Relaxed surfaces of Rb2PtTeO5 (Cmcm)

Miller indices refer to the conventional cell with roughly a = 6.0 Å, b = 12.1 Å, c = 7.8 Å. A slab's termination, or an adsorbate's site, needn't be the most stable one. Unless it was free, the lattice is the bulk crystal's, which may come from another functional.

A (112) slab (40 O, 8 Pt, 16 Rb and 8 Te atoms), relaxed in r2SCAN with the first 28 atoms held:
72
Lattice="6.7375 0 0 -1.2831 13.3281 0 0 0 29.4864" pbc="T T F"
O 1.662 7.741 12.242
O 0.861 10.431 12.524
O 4.871 3.936 12.76
Rb 4.269 6.674 13.007
Rb 0.36 13.297 13.037
O 0.438 2.824 13.201
O 3.165 9.657 13.436
Te 5.374 2.332 13.732
Te 1.364 8.996 13.732
O -0.438 8.335 14.028
O 3.572 1.84 14.264
Rb 2.368 4.695 14.428
Rb 5.196 11.318 14.457
O 5.876 0.728 14.705
O 1.866 7.561 14.94
O 1.065 10.251 15.223
Pt 4.01 0.133 15.311
Pt 0 6.797 15.311
O 5.673 3.343 15.398
O 4.871 6.033 15.681
O 0.861 12.866 15.916
Rb 1.541 2.276 16.164
Rb 4.37 8.899 16.194
O 3.165 11.754 16.358
O 0.438 5.258 16.593
Te 5.374 4.598 16.889
Te 1.364 11.262 16.889
O 3.572 3.937 17.185
Rb 3.348 12.624 7.048
O 2.142 10.131 7.319
O 1.343 3.395 8.436
Pt 1.956 8.749 8.456
Rb 4.258 4.737 9.049
Pt 0.194 2.19 9.088
O 5.075 1.417 9.335
O 4.44 12.027 9.294
O 2.664 7.14 9.537
Rb 0.473 11.537 9.496
O 0.414 8.191 9.558
O 0.491 0.738 10.39
Rb 4.639 9.382 10.464
Te 4.14 13.299 10.632
Te 1.154 6.795 10.69
O 6.141 6.069 10.98
O 2.304 12.79 10.988
Rb 2.735 2.441 11.162
O 1.775 5.109 11.374
O 4.59 11.985 11.974
O 5.126 1.357 12.062
Pt -0.054 4.442 12.074
Pt 2.714 11.22 12.233
O -0.406 10.803 17.493
Rb 2.439 6.838 17.627
Rb 6.286 0.098 17.733
O 1.902 9.649 17.822
O 5.872 3.159 18.072
O 4.979 5.836 18.444
Pt 4.008 2.452 18.511
Pt 0.107 9.112 18.528
O 1.805 12.227 18.569
O 2.201 1.798 19.042
O 5.115 8.523 19.064
O 0.613 7.441 19.526
O 4.425 0.982 19.74
Te 2.655 0.089 19.987
Te 5.706 6.614 20.078
Rb 2.45 4.711 20.206
O -0.437 13.156 20.219
Rb 4.226 11.078 20.291
O -0.116 5.113 20.696
Rb 6.461 2.335 20.853
O 2.046 12.561 21.439

A (221) slab (50 O, 10 Pt, 20 Rb and 10 Te atoms), relaxed in r2SCAN with the first 32 atoms held:
90
Lattice="6.7375 0 0 2.7272 16.4586 0 0 0 28.9842" pbc="T T F"
Rb 5.653 2.335 12.135
O 2.945 6.453 12.126
O 2.144 12.758 12.182
Pt 1.283 0.108 12.622
Te 2.647 8.337 12.622
O 3.149 3.915 13.063
O 2.348 10.221 13.119
Rb 6.378 14.339 13.11
O 7.582 7.967 13.245
O 4.449 12.103 13.183
Rb 5.552 6.021 13.365
O 8.882 16.154 13.365
Pt 1.283 3.777 13.901
Te 2.647 12.006 13.901
Rb 3.752 1.533 14.436
O 3.149 7.858 14.436
O 7.582 11.91 14.618
O 4.449 16.046 14.557
O 6.155 3.638 14.739
Rb 5.653 9.673 14.692
O 2.945 13.791 14.682
Pt 1.283 7.446 15.179
Te 2.647 15.676 15.179
O 3.149 11.254 15.619
O 6.358 1.101 15.676
O 1.721 2.983 15.739
Rb 3.651 5.219 15.666
O 7.582 15.306 15.801
O 6.155 7.034 15.922
Rb 5.552 13.36 15.922
Te 6.657 2.887 16.457
Pt 8.021 11.116 16.457
Rb 1.54 6.941 7.365
O 5.69 5.77 7.807
O 2.97 9.056 8.345
O 5.888 15.055 8.588
Te 5.24 13.365 8.715
Rb 6.53 3.013 8.853
Pt 4.286 5.476 8.917
Rb 8.356 11.292 9.237
O 3.486 13.496 9.448
O 2.353 5.482 9.61
O 5.645 9.478 9.57
O 4.581 1.416 9.787
Pt 3.912 9.051 9.896
Te 2.748 1.147 9.998
Rb 8.305 15.311 10.398
O 2.232 2.97 10.477
Rb 6.687 7.043 10.486
O 5.854 12.934 10.467
O 4.463 4.692 10.713
O 0.796 0.687 10.872
O 2.073 8.802 10.853
Te 2.621 4.686 11.367
Pt 3.965 12.796 11.35
O 3.1 0.443 11.797
O 4.415 8.684 11.935
Rb 6.559 10.639 11.875
O 0.833 4.611 12.074
O 3.175 15.242 16.993
O 1.708 6.908 17.12
O 6.972 4.67 17.209
O 4.925 2.792 17.274
Rb 3.671 8.813 17.275
O 6.243 11.019 17.328
Rb 2.802 0.559 17.394
Te 6.657 6.513 17.69
Pt 8.073 14.896 17.732
O 0.557 2.176 18.127
O 4.801 6.18 18.188
O 6.298 8.398 18.203
O 8.459 10.453 18.269
Rb 3.597 12.542 18.489
O 6.2 14.486 18.535
Rb 2.563 4.187 18.728
Te 6.686 10.051 19.028
Pt 5.596 2.319 19.26
O 3.875 1.95 19.618
O 6.868 6.085 19.562
O 4.991 10.476 19.618
O 8.545 14.561 19.715
Te 6.885 13.692 20.145
Pt 4.909 6.02 20.152
Rb 3.913 16.36 20.462
O 7.467 9.665 20.631
O 6.662 2.432 20.714
Rb 3.285 8.944 21.134
O 3.601 5.922 21.394
O 6.044 14.719 21.374
Rb 0.951 4.795 21.85

A (201) slab (40 O, 8 Pt, 16 Rb and 8 Te atoms), relaxed in r2SCAN with the first 30 atoms held:
72
Lattice="10.2853 0 0 -3.2448 9.76 0 0 0 27.4338" pbc="T T F"
Rb 1.299 2.472 11.599
O 3.006 4.838 11.599
Rb 5.171 7.84 11.599
O 0.444 5.508 12.186
O 7.167 0.659 12.319
Te 4.67 4.051 12.305
O 2.172 7.443 12.291
Pt -2.095 8.931 12.305
O 8.895 2.593 12.424
Rb 4.168 0.262 13.011
O 6.333 3.263 13.011
Rb 8.041 5.63 13.011
O 4.889 5.483 13.598
O 1.327 0.633 13.731
Te 7.606 1.933 13.717
O 3.599 3.233 13.703
Pt 0.841 6.813 13.717
O 7.077 8.143 13.836
O 8.878 0.603 14.423
Rb 0.758 3.604 14.423
Rb 3.926 7.996 14.423
O 6.316 1.273 15.01
O 8.044 3.207 15.115
Pt 3.776 4.695 15.129
O -0.491 6.183 15.143
Te -2.989 9.575 15.129
O 1.237 8.118 15.248
Rb 3.627 1.394 15.835
Rb 6.795 5.786 15.835
O -1.325 8.788 15.835
O 7.088 9.589 7.574
Te 8.976 0.948 8.052
Rb 2.076 2.885 8.168
Rb 5.235 6.77 8.338
O 4.653 2.104 8.398
O 6.577 4.357 8.395
O -0.488 1.956 9.445
Pt 5.399 3.417 9.396
O 4.913 9.676 9.419
Te -1.23 8.338 9.521
O 1.164 4.854 9.65
O 3.045 7.001 9.79
O 0.35 7.466 9.888
Rb -1.518 4.582 10.006
Rb 2.202 9.702 9.957
O 2.229 0.009 10.733
Te 1.815 6.11 10.841
O -2.393 7.528 10.778
Pt 8.472 1.312 10.933
O 5.7 4.87 10.908
O 4.444 2.604 11.068
O 0.419 1.283 16.399
O 6.149 8.784 16.485
Te -0.001 7.405 16.56
Pt 6.879 2.431 16.669
O 2.727 3.852 16.7
O 4.121 6.054 16.653
O 1.241 6.274 17.374
O 5.804 1.387 17.671
O 7.523 3.781 17.677
Rb -0.07 3.664 17.833
Rb 3.493 8.658 17.759
O -1.369 6.842 17.875
Pt -0.027 0.103 17.98
O 0.308 8.788 17.992
Te 3.161 5.144 18.052
Pt -1.481 8.609 18.821
O 4.54 4.278 18.937
O 1.325 0.788 19.29
O 6.874 8.465 19.381
Rb 3.896 1.606 19.537
Rb 6.84 5.714 19.501

A (223) slab (60 O, 12 Pt, 24 Rb and 12 Te atoms), relaxed in r2SCAN with the first 45 atoms held:
108
Lattice="6.7375 0 0 1.4441 22.4806 0 0 0 29.0082" pbc="T T F"
Te 1.364 10.015 12.272
Pt 5.454 21.255 12.272
O 4.593 15.162 12.525
O 0.438 3.829 12.613
O 6.299 9.403 12.658
Rb 5.196 12.416 12.664
O 3.588 20.551 12.746
O 4.39 17.848 12.844
Rb 1.643 0.98 12.851
Te 5.374 3.417 13.208
Pt 2.727 14.657 13.208
Rb 2.368 5.855 13.565
O 1.065 11.467 13.572
O 1.866 8.764 13.67
O 3.572 3.005 13.803
Rb 6.996 16.899 13.752
O 5.893 19.912 13.758
O 7.599 14.153 13.891
Pt 6.738 8.059 14.144
Te 4.091 19.3 14.144
O 5.876 1.966 14.396
O 3.165 13.114 14.485
O 2.289 18.687 14.53
Rb 7.923 21.7 14.536
O 4.871 7.355 14.618
O 5.673 4.652 14.716
Rb 4.37 10.264 14.723
Pt 4.01 1.461 15.08
Te 1.364 12.702 15.08
Rb 5.095 15.139 15.436
O 3.792 20.752 15.443
O 4.593 18.049 15.541
Rb 1.541 3.703 15.623
O 0.438 6.716 15.63
O 6.299 12.289 15.675
O 2.144 0.957 15.763
Te 5.374 6.104 16.015
Pt 2.727 17.344 16.015
O 1.866 11.25 16.268
O 3.572 5.491 16.401
Rb 2.469 8.504 16.407
O 5.893 22.398 16.356
O 7.599 16.639 16.489
O 1.662 13.936 16.587
Rb 7.097 19.549 16.595
Rb 6.214 21.764 6.95
O 5.008 19.47 7.636
O 1.064 4.511 8.258
Rb 4.293 4.804 8.478
Pt 6.907 3.016 8.896
O 5.119 2.023 9.005
Pt 4.862 18.267 8.976
Rb 6.02 10.338 9.072
O 7.306 21.773 9.237
Te 1.226 6.97 9.408
Rb 3.287 21.2 9.524
O 4.559 12.541 9.657
O 6.144 6.694 9.832
O 0.539 1.49 10.138
O 3.285 17.856 10.077
O 5.56 16.859 10.326
Te 5.496 0.686 10.425
O 1.487 8.564 10.401
Pt 3.097 11.708 10.384
Rb 7.102 14.318 10.452
O 1.882 5.821 10.738
O 3.652 0.171 10.805
Rb 2.744 3.102 10.823
O 1.09 11.278 10.835
Rb 7.552 19.227 10.967
Pt 6.657 5.243 11.309
Te 3.999 16.682 11.45
O 5.138 2.189 11.723
Rb 4.339 7.715 11.729
O 3.222 10.383 11.852
O 2.227 16.073 11.868
O 7.338 21.984 11.917
O 4.826 4.849 11.995
Te 4.12 21.964 16.92
Pt 6.767 10.774 16.965
O 4.971 7.556 17.329
O 5.933 4.913 17.408
O 5.004 10.291 17.493
O 3.096 16.092 17.456
O 2.379 21.528 17.578
Rb 6.304 1.572 17.82
Te 1.296 15.299 17.84
Pt 4.077 4.191 17.896
Rb 4.051 12.882 18.112
O 4.702 20.548 18.061
O 7.207 9.248 18.217
O 6.242 15.047 18.176
O 2.299 3.498 18.348
O 2.963 0.661 18.528
Rb 1.589 6.173 18.513
Te 5.533 8.569 18.895
Pt 2.95 20.113 19.043
O 7.939 19.931 19.304
O 4.466 2.988 19.39
O 2.043 14.69 19.396
Te 2.721 2.117 19.737
Rb 4.452 16.497 19.76
O 6.317 7.197 19.865
O 0.952 2.223 20.21
O 3.957 19.231 20.222
Rb 5.895 21.378 20.613
Rb 6.144 4.413 20.875
O 3.435 1.362 21.229

A (223) slab (60 O, 12 Pt, 24 Rb and 12 Te atoms), relaxed in r2SCAN with the first 45 atoms held:
108
Lattice="6.7375 0 0 1.4441 22.4806 0 0 0 29.0082" pbc="T T F"
Te 1.364 10.015 12.272
Pt 5.454 21.255 12.272
O 4.593 15.162 12.525
O 0.438 3.829 12.613
O 6.299 9.403 12.658
Rb 5.196 12.416 12.664
O 3.588 20.551 12.746
O 4.39 17.848 12.844
Rb 1.643 0.98 12.851
Te 5.374 3.417 13.208
Pt 2.727 14.657 13.208
Rb 2.368 5.855 13.565
O 1.065 11.467 13.572
O 1.866 8.764 13.67
O 3.572 3.005 13.803
Rb 6.996 16.899 13.752
O 5.893 19.912 13.758
O 7.599 14.153 13.891
Pt 6.738 8.059 14.144
Te 4.091 19.3 14.144
O 5.876 1.966 14.396
O 3.165 13.114 14.485
O 2.289 18.687 14.53
Rb 7.923 21.7 14.536
O 4.871 7.355 14.618
O 5.673 4.652 14.716
Rb 4.37 10.264 14.723
Pt 4.01 1.461 15.08
Te 1.364 12.702 15.08
Rb 5.095 15.139 15.436
O 3.792 20.752 15.443
O 4.593 18.049 15.541
Rb 1.541 3.703 15.623
O 0.438 6.716 15.63
O 6.299 12.289 15.675
O 2.144 0.957 15.763
Te 5.374 6.104 16.015
Pt 2.727 17.344 16.015
O 1.866 11.25 16.268
O 3.572 5.491 16.401
Rb 2.469 8.504 16.407
O 5.893 22.398 16.356
O 7.599 16.639 16.489
O 1.662 13.936 16.587
Rb 7.097 19.549 16.595
Rb 6.204 21.766 6.947
O 5.001 19.477 7.639
O 1.014 4.61 8.317
Rb 4.286 4.861 8.503
Pt 6.883 3.076 8.937
O 5.111 2.053 9.017
Pt 4.856 18.271 8.977
Rb 5.998 10.3 9.115
O 7.311 21.797 9.225
Te 1.215 6.964 9.425
Rb 3.282 21.207 9.527
O 4.551 12.54 9.652
O 6.132 6.727 9.869
O 0.534 1.519 10.141
O 3.282 17.858 10.079
O 5.557 16.861 10.324
Te 5.496 0.7 10.423
O 1.489 8.568 10.43
Pt 3.09 11.715 10.385
Rb 7.102 14.314 10.45
O 3.654 0.171 10.802
Rb 2.747 3.108 10.821
O 1.881 5.834 10.768
O 1.087 11.284 10.839
Rb 7.551 19.228 10.967
Pt 6.653 5.257 11.327
Te 3.999 16.682 11.451
O 5.13 2.185 11.733
Rb 4.322 7.722 11.746
O 3.221 10.396 11.857
O 2.227 16.073 11.868
O 7.338 21.985 11.909
O 4.82 4.85 12.002
Te 4.119 21.964 16.922
Pt 6.766 10.773 16.965
O 4.971 7.553 17.329
O 5.934 4.91 17.407
O 5.001 10.289 17.493
O 3.096 16.092 17.454
O 2.379 21.529 17.577
Rb 6.304 1.572 17.824
Te 1.295 15.299 17.84
Pt 4.077 4.192 17.897
Rb 4.048 12.874 18.111
O 4.702 20.549 18.061
O 7.206 9.247 18.218
O 6.241 15.047 18.175
O 2.299 3.5 18.349
O 2.961 0.664 18.527
Rb 1.586 6.176 18.511
Te 5.531 8.57 18.894
Pt 2.948 20.112 19.042
O 7.936 19.93 19.303
O 4.466 2.991 19.392
O 2.044 14.694 19.396
Te 2.721 2.118 19.738
Rb 4.452 16.493 19.761
O 6.317 7.198 19.865
O 0.954 2.228 20.213
O 3.953 19.226 20.221
Rb 5.891 21.374 20.614
Rb 6.144 4.422 20.874
O 3.436 1.361 21.228

A (110) slab (20 O, 4 Pt, 8 Rb and 4 Te atoms), relaxed in r2SCAN with the first 14 atoms held:
36
Lattice="6.7375 0 0 0 7.7713 0 0 0 26.1691" pbc="T T F"
O 2.144 0.145 11.644
O 2.144 3.741 11.644
Rb 6.378 1.943 12
Rb 6.479 5.828 12.051
O 4.449 4.031 12.805
O 4.449 7.626 12.805
O 2.348 5.828 13.364
Te 2.647 0 13.515
Te 2.647 3.886 13.515
O 2.945 1.943 13.665
O 0.845 0.145 14.224
O 0.845 3.741 14.224
Rb 5.552 1.943 14.978
Rb 5.653 5.828 15.029
O 5.838 5.828 7.882
Te 5.274 0.001 8.081
O 5.877 1.943 8.14
Te 5.274 3.885 8.081
O 3.515 0.005 8.837
O 3.515 3.881 8.837
Rb 1.664 1.943 9.394
Rb 1.616 5.828 9.364
O 5.851 4.005 9.92
O 5.851 7.651 9.92
Pt 3.988 3.921 10.833
Pt 3.988 7.736 10.833
O 3.204 4.058 15.34
O 3.204 7.599 15.34
Pt 1.391 0.099 16.333
Pt 1.391 3.787 16.333
O 6.36 0.036 16.771
O 6.36 3.85 16.771
Rb 3.941 5.828 17.699
O 2.364 0.249 17.842
O 2.364 3.637 17.842
Rb 4.473 1.943 18.055

A (041) slab (40 O, 8 Pt, 16 Rb and 8 Te atoms), relaxed in r2SCAN with the first 35 atoms held:
72
Lattice="6.0621 0 0 3.031 16.6667 0 0 0 29.3673" pbc="T T F"
O 6.062 12.073 12.137
O 4.618 14.365 12.274
O 7.506 14.365 12.274
Pt 3.031 10.141 12.526
Te 6.062 10.141 12.526
O 1.444 5.916 12.779
O 4.618 5.916 12.779
O 6.062 8.208 12.916
Rb 3.031 16.574 13
Rb 3.031 0.125 13.561
O 4.618 10.471 13.782
O 7.506 10.471 13.782
Pt 3.031 6.517 13.929
Te 6.062 6.517 13.929
O 1.444 2.563 14.077
O 4.618 2.563 14.077
Rb 3.031 12.91 14.297
O 6.062 4.826 14.943
Rb 6.062 13.127 14.858
O 1.444 7.118 15.08
O 4.618 7.118 15.08
Pt 3.031 2.894 15.332
Te 6.062 2.894 15.332
O 4.475 15.336 15.584
O 7.649 15.336 15.584
O 6.062 0.961 15.722
Rb 3.031 9.327 15.806
Rb 6.062 9.544 16.367
O 1.444 3.224 16.587
O 4.618 3.224 16.587
Te 3.031 15.937 16.735
Pt 6.062 15.937 16.735
O 4.475 11.982 16.882
O 7.649 11.982 16.882
Rb 3.031 5.662 17.103
Rb 6.062 2.957 8.037
Rb 3.031 14.748 8.087
O 1.493 0.396 8.523
O 4.569 0.396 8.523
O 3.031 2.598 9.205
Rb 3.031 11.002 9.392
Te 3.031 0.783 9.683
Pt 6.062 0.647 9.86
O 4.576 13.141 9.988
O 7.548 13.141 9.988
O 6.062 15.413 10.032
Rb 3.031 7.393 10.945
O 1.616 0.961 11.038
O 4.446 0.961 11.038
Te 6.062 13.785 11.068
Pt 3.031 13.76 11.151
O 4.597 9.801 11.283
O 7.527 9.801 11.283
Rb 3.031 3.57 11.941
Rb 6.062 5.728 17.491
O 3.031 14.24 17.821
O 4.49 16.509 17.894
O 7.634 16.509 17.894
Pt 6.062 12.235 18.136
Te 3.031 12.359 18.146
Rb 3.031 2.007 18.443
O 1.571 7.797 18.505
O 4.491 7.797 18.505
O 3.031 10.271 18.482
O 4.497 12.521 19.411
O 7.627 12.521 19.411
Te 3.031 8.721 19.541
Pt 6.062 8.401 19.632
Rb 6.062 14.952 19.695
O 4.536 9.059 20.762
O 7.588 9.059 20.762
Rb 6.062 11.226 21.35
